Relaxed crystal structures

WMoCl6 (P-31c), relaxed in r2SCAN+U+rVV10:
{"group": "P-31c", "cell": {"a": 6.172, "c": 11.693}, "sites": [["W", "2a", 0, 0, 0.25], ["Mo", "2c", "1/3", "2/3", 0.25], ["Cl", "12i", 0.0091, 0.333, 0.1292]]}

AlMoCl6 (R-3), relaxed in r2SCAN+U+rVV10:
{"group": "R-3", "cell": {"a": 6.025, "c": 35.184}, "sites": [["Mo", "6c", 0, 0, 0.3332], ["Al", "6c", 0, 0, 0.1667], ["Cl", "18f", 0.3378, -0.001, 0.0411], ["Cl", "18f", 0.3611, -0.0003, 0.5374]]}

WMoCl6 (F222), relaxed in r2SCAN+U+rVV10:
{"group": "F222", "cell": {"a": 7.161, "b": 10.115, "c": 21.344}, "sites": [["W", "8g", 0, 0, 0.5829], ["Mo", "8h", 0.25, 0.25, 0.6663], ["Cl", "8e", 0.7405, 0, 0], ["Cl", "8j", 0.5109, 0.25, 0.25], ["Cl", "16k", 0.9971, 0.2442, 0.4147], ["Cl", "16k", 0.7536, 0.0054, 0.336]]}

W3Mo2Cl15 (C2/m), relaxed in r2SCAN+U+rVV10:
{"group": "C2/m", "cell": {"a": 6.197, "b": 53.35, "c": 6.189, "beta": 109.3}, "sites": [["Mo", "4g", 0, 0.0335, 0], ["Mo", "4g", 0, 0.5671, 0], ["W", "4g", 0, 0.6338, 0], ["W", "4h", 0, 0.6669, 0.5], ["W", "4h", 0, 0.7334, 0.5], ["Cl", "4i", 0.2348, 0, 0.2429], ["Cl", "8j", 0.2518, 0.0659, 0.2413], ["Cl", "8j", 0.2489, 0.0346, 0.7596], ["Cl", "8j", 0.7392, 0.1005, 0.2403], ["Cl", "8j", 0.741, 0.1661, 0.2519], ["Cl", "8j", 0.259, 0.1346, 0.2482], ["Cl", "8j", 0.7401, 0.2002, 0.7403], ["Cl", "8j", 0.7518, 0.2658, 0.7409]]}

W3Mo2Cl15 (R-3), relaxed in r2SCAN+U+rVV10:
{"group": "R-3", "cell": {"a": 6.17, "c": 87.668}, "sites": [["W", "6c", 0, 0, 0.3333], ["W", "6c", 0, 0, 0.0666], ["W", "6c", 0, 0, 0.2668], ["Mo", "6c", 0, 0, 0.1332], ["Mo", "6c", 0, 0, 0.4666], ["Cl", "18f", 0.3417, -0.0007, 0.0161], ["Cl", "18f", 0.6751, 0.666, 0.0827], ["Cl", "18f", 0.9916, 0.6673, 0.0505], ["Cl", "18f", 0.0094, 0.3327, 0.1494], ["Cl", "18f", 0.324, 0.334, 0.1171]]}
